Relaxed structures: C2/c Lu2SiO5(20-1) on P63/mmc WSe2(0001)

2 cells of Lu2SiO5(20-1) on 12 of WSe2(0001), with [010] along [11-20]; the film is strained by +0.5% and −1.7% in the plane and +0.5% along its normal. The learned potential PET-MAD placed the film on the substrate, for up to three pairs of terminations. DFT then relaxed up to 6 Å on each side of the interface, with the rest of the substrate held and the rest of the film rigid, and the same atoms of each slab alone.

The interface (48 Lu, 120 O, 96 Se, 24 Si and 48 W atoms), relaxed in r2SCAN+rVV10:
336
Lattice="-6.5986 0 0 0 -17.1438 0 0 0 60.48" pbc="T T F"
Se -4.942 -16.198 7.255
Se -1.643 -16.198 7.255
Se -6.592 -13.341 7.255
Se -3.293 -13.341 7.255
Se -4.942 -10.484 7.255
Se -1.643 -10.484 7.255
Se -6.592 -7.626 7.255
Se -3.293 -7.626 7.255
Se -4.942 -4.769 7.255
Se -1.643 -4.769 7.255
Se -6.592 -1.912 7.255
Se -3.293 -1.912 7.255
W -6.595 -15.246 8.918
W -3.296 -15.246 8.918
W -4.945 -12.388 8.918
W -1.646 -12.388 8.918
W -6.595 -9.531 8.918
W -3.296 -9.531 8.918
W -4.945 -6.674 8.918
W -1.646 -6.674 8.918
W -6.595 -3.816 8.918
W -3.296 -3.816 8.918
W -4.945 -0.959 8.918
W -1.646 -0.959 8.918
Se -4.945 -16.198 10.579
Se -1.646 -16.198 10.579
Se -6.595 -13.341 10.579
Se -3.296 -13.341 10.579
Se -4.945 -10.484 10.579
Se -1.646 -10.484 10.579
Se -6.595 -7.627 10.579
Se -3.296 -7.627 10.579
Se -4.945 -4.769 10.579
Se -1.646 -4.769 10.579
Se -6.595 -1.912 10.579
Se -3.296 -1.912 10.579
Se -3.299 -15.239 13.895
Se 0 -15.239 13.895
Se -4.949 -12.382 13.895
Se -1.65 -12.382 13.895
Se -3.299 -9.524 13.895
Se 0 -9.524 13.895
Se -4.949 -6.667 13.895
Se -1.65 -6.667 13.895
Se -3.299 -3.81 13.895
Se 0 -3.81 13.895
Se -4.949 -0.952 13.895
Se -1.65 -0.952 13.895
W -4.949 -16.191 15.561
W -1.65 -16.191 15.561
W -3.299 -13.334 15.561
W 0 -13.334 15.561
W -4.949 -10.477 15.561
W -1.65 -10.477 15.561
W -3.299 -7.619 15.561
W 0 -7.619 15.561
W -4.949 -4.762 15.561
W -1.65 -4.762 15.561
W -3.299 -1.905 15.561
W 0 -1.905 15.561
Se -3.299 -15.239 17.227
Se 0 -15.239 17.227
Se -4.949 -12.382 17.227
Se -1.65 -12.382 17.227
Se -3.299 -9.524 17.227
Se 0 -9.524 17.227
Se -4.949 -6.667 17.227
Se -1.65 -6.667 17.227
Se -3.299 -3.81 17.227
Se 0 -3.81 17.227
Se -4.949 -0.952 17.227
Se -1.65 -0.952 17.227
Se -4.949 -16.191 20.436
Se -1.65 -16.191 20.436
Se -3.299 -13.334 20.436
Se 0 -13.334 20.436
Se -4.949 -10.477 20.436
Se -1.65 -10.477 20.436
Se -3.299 -7.619 20.436
Se 0 -7.619 20.436
Se -4.949 -4.762 20.436
Se -1.65 -4.762 20.436
Se -3.299 -1.905 20.436
Se 0 -1.905 20.436
W -3.299 -15.239 22.103
W 0 -15.239 22.103
W -4.949 -12.382 22.103
W -1.65 -12.382 22.103
W -3.299 -9.524 22.103
W 0 -9.524 22.103
W -4.949 -6.667 22.103
W -1.65 -6.667 22.103
W -3.299 -3.81 22.103
W 0 -3.81 22.103
W -4.949 -0.952 22.103
W -1.65 -0.952 22.103
Se -4.949 -16.191 23.769
Se -1.65 -16.191 23.769
Se -3.299 -13.334 23.769
Se 0 -13.334 23.769
Se -4.949 -10.477 23.769
Se -1.65 -10.477 23.769
Se -3.299 -7.619 23.769
Se 0 -7.619 23.769
Se -4.949 -4.762 23.769
Se -1.65 -4.762 23.769
Se -3.299 -1.905 23.769
Se 0 -1.905 23.769
Se -3.288 -15.272 27.031
Se -4.96 -12.395 27.022
Se -1.637 -12.403 27.001
Se -6.59 -9.527 27.021
Se -3.296 -9.527 27.022
Se -1.635 -6.68 27.041
Se -6.585 -15.269 27.053
Se -4.94 -6.666 27.055
Se -6.566 -3.821 27.071
Se -3.282 -3.822 27.075
Se -4.927 -0.974 27.08
Se -1.634 -0.974 27.069
W -4.928 -16.199 28.73
W -1.641 -16.203 28.723
W -0.008 -13.351 28.697
W -3.29 -13.342 28.661
W -4.944 -10.487 28.684
W -1.646 -10.501 28.672
W -6.59 -7.639 28.715
W -3.289 -7.632 28.706
W -4.928 -4.783 28.746
W -1.621 -4.787 28.716
W -6.585 -1.919 28.741
W -3.272 -1.918 28.749
Se -3.281 -15.202 30.349
Se -4.941 -12.393 30.35
Se -1.665 -12.396 30.342
Se -0.001 -9.565 30.341
Se -6.588 -15.242 30.392
Se -3.287 -9.55 30.358
Se -4.937 -6.705 30.392
Se -1.641 -6.696 30.378
Se -6.588 -3.827 30.412
Se -3.248 -3.846 30.394
Se -4.935 -0.96 30.404
Se -1.628 -0.948 30.409
O -3.39 -16.596 32.708
O -0.126 -7.949 32.71
O -0.759 -11.749 33.254
O -4.123 -3.194 33.267
Lu -5.301 -12.303 33.538
O -4.2 -14.206 33.591
Lu -2.044 -3.729 33.552
O -5.29 -10.126 33.66
O -0.852 -5.58 33.672
O -2.059 -1.58 33.715
Si -3.177 -15.481 33.828
Lu -4.135 -1.13 33.844
Lu -0.765 -9.677 33.853
Si -6.455 -6.88 33.853
O -6.227 -0.351 34.041
O -2.868 -8.926 34.059
O -1.684 -14.968 34.321
O -4.949 -6.411 34.337
O -3.521 -11.524 34.577
Si -4.003 -9.95 34.631
O -0.252 -2.943 34.586
Si -0.746 -1.378 34.644
Lu -5.959 -15.42 34.698
Lu -2.639 -6.847 34.712
Lu -1.75 -12.71 34.83
Lu -5.098 -4.151 34.839
O -3.838 -16.226 35.159
O -6.227 -13.284 35.155
O -0.502 -7.655 35.178
O -2.949 -4.709 35.16
O -1.175 -10.746 35.781
O -4.504 -2.18 35.783
O -4.533 -9.439 36.077
O -1.244 -0.857 36.094
O -6.401 -15.542 36.682
O -3.093 -6.97 36.686
Lu -2.103 -16.069 36.859
Lu -5.397 -7.499 36.858
O -1.807 -13.575 37.02
O -5.112 -5.013 37.026
Lu -6.173 -13.405 37.31
Si -0.981 -10.382 37.34
Lu -2.886 -4.827 37.312
Si -4.285 -1.806 37.335
O -4.205 -12.452 37.417
O -0.91 -3.888 37.419
O -0.308 -8.935 37.613
O -3.619 -0.356 37.603
O -3.733 -14.967 37.914
O -0.43 -6.405 37.922
Si -3.113 -13.472 38.042
O -6.579 -11.441 38.046
Si -6.418 -4.908 38.046
O -3.279 -2.86 38.041
Lu -4.588 -10.408 38.074
Lu -1.284 -1.838 38.075
O -2.343 -10.273 38.243
O -5.643 -1.701 38.243
Lu -5.402 -16.364 38.402
Lu -2.102 -7.792 38.402
O -1.093 -16.869 38.616
O -4.392 -8.297 38.616
O -6.064 -14.389 39.213
O -2.764 -5.817 39.213
O -2.766 -13.056 39.569
O -6.065 -4.485 39.569
O -4.394 -10.582 40.17
O -1.094 -2.01 40.17
Lu -2.108 -11.083 40.384
Lu -5.407 -2.511 40.384
O -2.353 -8.602 40.545
O -5.653 -0.03 40.545
Lu -1.29 -17.012 40.723
Si -6.417 -13.964 40.725
Lu -4.589 -8.44 40.723
Si -3.117 -5.392 40.725
O -3.317 -16.058 40.844
O -0.018 -7.486 40.844
O -0.421 -12.466 40.858
O -3.72 -3.894 40.858
O -0.861 -14.992 41.415
O -0.453 -10.012 41.405
O -4.16 -6.42 41.415
O -3.752 -1.44 41.405
Si -4.356 -17.086 41.541
Lu -2.882 -14.041 41.542
Si -1.056 -8.514 41.541
Lu -6.181 -5.469 41.542
O -5.125 -13.876 41.727
O -1.825 -5.304 41.727
Lu -5.366 -11.399 41.885
Lu -2.067 -2.827 41.885
O -3.075 -11.904 42.097
O -6.375 -3.332 42.097
O -4.705 -9.425 42.697
O -1.405 -0.853 42.697
O -4.699 -16.662 43.055
O -1.4 -8.09 43.055
O -3.073 -14.185 43.652
O -6.372 -5.613 43.652
Lu -5.359 -14.685 43.867
Lu -2.06 -6.113 43.867
O -5.116 -12.213 44.026
O -1.817 -3.641 44.026
Lu -2.879 -12.046 44.204
Si -4.351 -8.998 44.207
Lu -6.178 -3.474 44.204
Si -1.051 -0.426 44.207
O -0.449 -16.071 44.338
O -0.851 -11.092 44.328
O -3.749 -7.499 44.338
O -4.15 -2.521 44.328
O -0.415 -13.619 44.894
O -3.308 -10.026 44.898
O -3.714 -5.047 44.894
O -0.008 -1.454 44.898
Si -6.412 -12.122 45.025
Lu -1.286 -9.074 45.029
Si -3.112 -3.55 45.025
Lu -4.585 -0.502 45.029
O -5.643 -8.91 45.21
O -2.343 -0.338 45.21
Lu -2.102 -15.001 45.368
Lu -5.402 -6.43 45.368
O -4.392 -15.506 45.582
O -1.093 -6.934 45.582
O -2.764 -13.026 46.18
O -6.064 -4.455 46.18
O -6.065 -11.694 46.536
O -2.766 -3.122 46.536
O -1.094 -9.219 47.137
O -4.394 -0.647 47.137
Lu -5.407 -9.72 47.35
Lu -2.108 -1.149 47.35
O -2.353 -15.811 47.512
O -5.653 -7.239 47.512
Lu -4.589 -15.649 47.689
O -0.018 -14.659 47.663
Si -3.117 -12.601 47.691
Lu -1.29 -7.077 47.689
O -3.317 -6.087 47.663
Si -6.417 -4.029 47.691
O -3.714 -11.1 47.788
O -0.415 -2.528 47.788
O -3.631 -8.573 48.171
O -0.331 -0.001 48.171
O -4.219 -13.601 48.322
O -0.92 -5.029 48.322
Si -0.999 -15.698 48.431
Lu -6.219 -12.688 48.446
Si -4.298 -7.126 48.431
Lu -2.92 -4.116 48.446
O -1.837 -12.501 48.741
O -5.137 -3.929 48.741
Lu -2.112 -10.017 48.922
Lu -5.412 -1.445 48.922
O -6.393 -10.545 49.098
O -3.094 -1.973 49.098
O -4.541 -16.656 49.679
O -1.242 -8.084 49.679
O -1.157 -15.319 49.981
O -4.456 -6.747 49.981
O -6.225 -12.818 50.6
O -2.926 -4.246 50.6
O -3.775 -9.919 50.657
O -0.475 -1.347 50.657
Lu -1.768 -13.369 50.994
Lu -5.067 -4.797 50.994
Si -4.003 -16.152 51.122
O -3.533 -14.582 51.13
Lu -5.923 -10.67 51.104
Si -0.704 -7.581 51.122
O -0.234 -6.01 51.13
Lu -2.623 -2.098 51.104
O -1.635 -11.137 51.572
O -4.934 -2.565 51.572
O -6.166 -8.586 51.702
O -2.866 -0.014 51.702
Lu -0.76 -16.429 51.966
Si -3.141 -10.64 52.036
Lu -4.059 -7.857 51.966
Si -6.44 -2.068 52.036
O -5.268 -15.977 52.113
O -1.969 -7.405 52.113
Lu -5.307 -13.8 52.19
O -4.146 -11.942 52.225
Lu -2.008 -5.228 52.19
O -0.847 -3.37 52.225
O -0.765 -14.334 52.583
O -4.065 -5.762 52.583
O -3.425 -9.547 53.15
O -0.126 -0.975 53.15

The strained slab of C2/c Lu2SiO5(20-1) alone (48 Lu, 120 O and 24 Si atoms), relaxed in r2SCAN+rVV10:
192
Lattice="-6.5986 0 0 0 -17.1438 0 0 0 33.6" pbc="T T F"
O -3.415 -16.551 6.575
O -0.117 -7.978 6.575
O -0.738 -11.761 7.167
O -4.037 -3.19 7.167
O -4.173 -14.171 7.522
Lu -5.294 -12.299 7.544
O -0.869 -5.596 7.524
Lu -1.994 -3.727 7.545
O -5.277 -10.129 7.622
O -1.978 -1.557 7.623
Si -3.146 -15.462 7.7
Lu -0.749 -9.669 7.743
Si -6.444 -6.891 7.701
Lu -4.048 -1.098 7.743
O -2.853 -8.929 7.997
O -6.153 -0.357 7.997
O -1.646 -14.953 8.189
O -4.943 -6.384 8.19
O -3.507 -11.518 8.544
O -0.207 -2.945 8.545
Lu -5.912 -15.426 8.63
Si -3.985 -9.944 8.581
Lu -2.613 -6.854 8.631
Si -0.686 -1.371 8.582
Lu -1.74 -12.715 8.738
Lu -5.04 -4.144 8.737
O -3.778 -16.21 9.06
O -6.22 -13.285 9.108
O -0.478 -7.638 9.061
O -2.92 -4.714 9.108
O -1.151 -10.751 9.695
O -4.45 -2.18 9.695
O -4.514 -9.429 10.023
O -1.215 -0.857 10.023
O -6.383 -15.544 10.608
O -3.084 -6.972 10.608
Lu -2.092 -16.073 10.777
Lu -5.392 -7.501 10.777
O -1.807 -13.583 10.941
O -5.106 -5.011 10.941
Lu -6.182 -13.404 11.252
Si -0.973 -10.382 11.254
Lu -2.883 -4.832 11.252
Si -4.273 -1.81 11.254
O -4.207 -12.465 11.354
O -0.908 -3.893 11.354
O -0.312 -8.929 11.518
O -3.611 -0.357 11.518
O -3.718 -14.98 11.848
O -0.418 -6.409 11.848
Si -3.109 -13.482 11.968
O -6.571 -11.432 11.976
Lu -4.574 -10.415 12
Si -6.408 -4.911 11.968
O -3.272 -2.86 11.976
Lu -1.274 -1.843 12
O -2.332 -10.28 12.168
O -5.631 -1.708 12.168
Lu -5.39 -16.372 12.327
Lu -2.091 -7.8 12.327
O -1.082 -16.876 12.541
O -4.381 -8.304 12.541
O -6.053 -14.396 13.138
O -2.753 -5.825 13.138
O -2.755 -13.064 13.494
O -6.054 -4.492 13.494
O -4.382 -10.589 14.095
O -1.083 -2.017 14.095
Lu -2.097 -11.09 14.309
Lu -5.396 -2.519 14.309
O -2.342 -8.609 14.47
O -5.642 -0.037 14.47
Lu -1.279 -17.02 14.648
Si -6.406 -13.971 14.649
Lu -4.578 -8.448 14.648
Si -3.106 -5.399 14.649
O -3.306 -16.065 14.769
O -0.41 -12.473 14.783
O -0.007 -7.494 14.769
O -3.709 -3.901 14.783
O -0.85 -14.999 15.34
O -0.442 -10.019 15.33
O -4.149 -6.427 15.34
O -3.741 -1.447 15.33
Si -4.345 -17.093 15.466
Lu -2.871 -14.048 15.467
Si -1.045 -8.521 15.466
Lu -6.17 -5.476 15.467
O -5.114 -13.883 15.652
O -1.814 -5.311 15.652
Lu -5.355 -11.406 15.81
Lu -2.055 -2.835 15.81
O -3.064 -11.911 16.022
O -6.364 -3.339 16.022
O -4.693 -9.432 16.622
O -1.394 -0.86 16.622
O -4.688 -16.669 16.98
O -1.389 -8.097 16.98
O -3.062 -14.192 17.577
O -6.361 -5.62 17.577
Lu -5.348 -14.693 17.793
Lu -2.049 -6.121 17.793
O -5.105 -12.22 17.951
O -1.806 -3.648 17.951
Lu -2.868 -12.053 18.129
Si -4.34 -9.005 18.132
Lu -6.167 -3.481 18.129
Si -1.04 -0.433 18.132
O -0.438 -16.079 18.263
O -0.84 -11.1 18.253
O -3.737 -7.507 18.263
O -4.139 -2.528 18.253
O -0.404 -13.626 18.819
O -3.297 -10.033 18.823
O -3.703 -5.054 18.819
O -6.596 -1.462 18.823
Si -6.4 -12.129 18.949
Si -3.101 -3.557 18.949
Lu -1.275 -9.081 18.954
Lu -4.574 -0.509 18.954
O -5.631 -8.917 19.135
O -2.332 -0.345 19.135
Lu -2.091 -15.009 19.293
Lu -5.39 -6.437 19.293
O -4.381 -15.513 19.507
O -1.082 -6.941 19.507
O -2.753 -13.034 20.105
O -6.053 -4.462 20.105
O -6.054 -11.701 20.461
O -2.755 -3.129 20.461
O -1.083 -9.226 21.062
O -4.382 -0.654 21.062
Lu -5.396 -9.728 21.275
Lu -2.097 -1.156 21.275
O -2.342 -15.818 21.437
O -5.642 -7.246 21.437
Lu -4.578 -15.657 21.614
O -0.006 -14.667 21.588
Si -3.106 -12.608 21.616
Lu -1.279 -7.085 21.614
O -3.306 -6.095 21.588
Si -6.406 -4.036 21.616
O -3.703 -11.107 21.713
O -0.403 -2.536 21.713
O -3.619 -8.581 22.096
O -0.32 -0.009 22.096
O -4.208 -13.608 22.247
O -0.908 -5.036 22.247
Si -0.988 -15.705 22.356
Lu -6.208 -12.695 22.371
Si -4.287 -7.133 22.356
Lu -2.909 -4.123 22.371
O -1.826 -12.508 22.666
O -5.126 -3.936 22.666
Lu -2.101 -10.024 22.846
Lu -5.401 -1.452 22.846
O -6.382 -10.552 23.023
O -3.083 -1.98 23.023
O -4.53 -16.663 23.604
O -1.231 -8.091 23.604
O -1.146 -15.326 23.906
O -4.445 -6.755 23.906
O -6.214 -12.825 24.525
O -2.915 -4.253 24.525
O -3.764 -9.926 24.582
O -0.464 -1.354 24.582
Lu -1.757 -13.376 24.919
Lu -5.056 -4.804 24.919
Si -3.992 -16.16 25.047
Lu -5.912 -10.677 25.029
Si -0.692 -7.588 25.047
Lu -2.612 -2.105 25.029
O -3.522 -14.589 25.055
O -0.223 -6.018 25.055
O -1.624 -11.144 25.497
O -4.923 -2.572 25.497
O -6.154 -8.593 25.627
O -2.855 -0.021 25.627
Lu -0.749 -16.436 25.891
Lu -4.048 -7.864 25.891
O -5.257 -15.984 26.038
Si -3.13 -10.648 25.961
O -1.957 -7.412 26.038
Si -6.429 -2.076 25.961
Lu -5.296 -13.807 26.115
Lu -1.997 -5.235 26.115
O -4.135 -11.949 26.15
O -0.835 -3.377 26.15
O -0.754 -14.341 26.508
O -4.054 -5.769 26.508
O -3.414 -9.554 27.075
O -0.115 -0.982 27.075
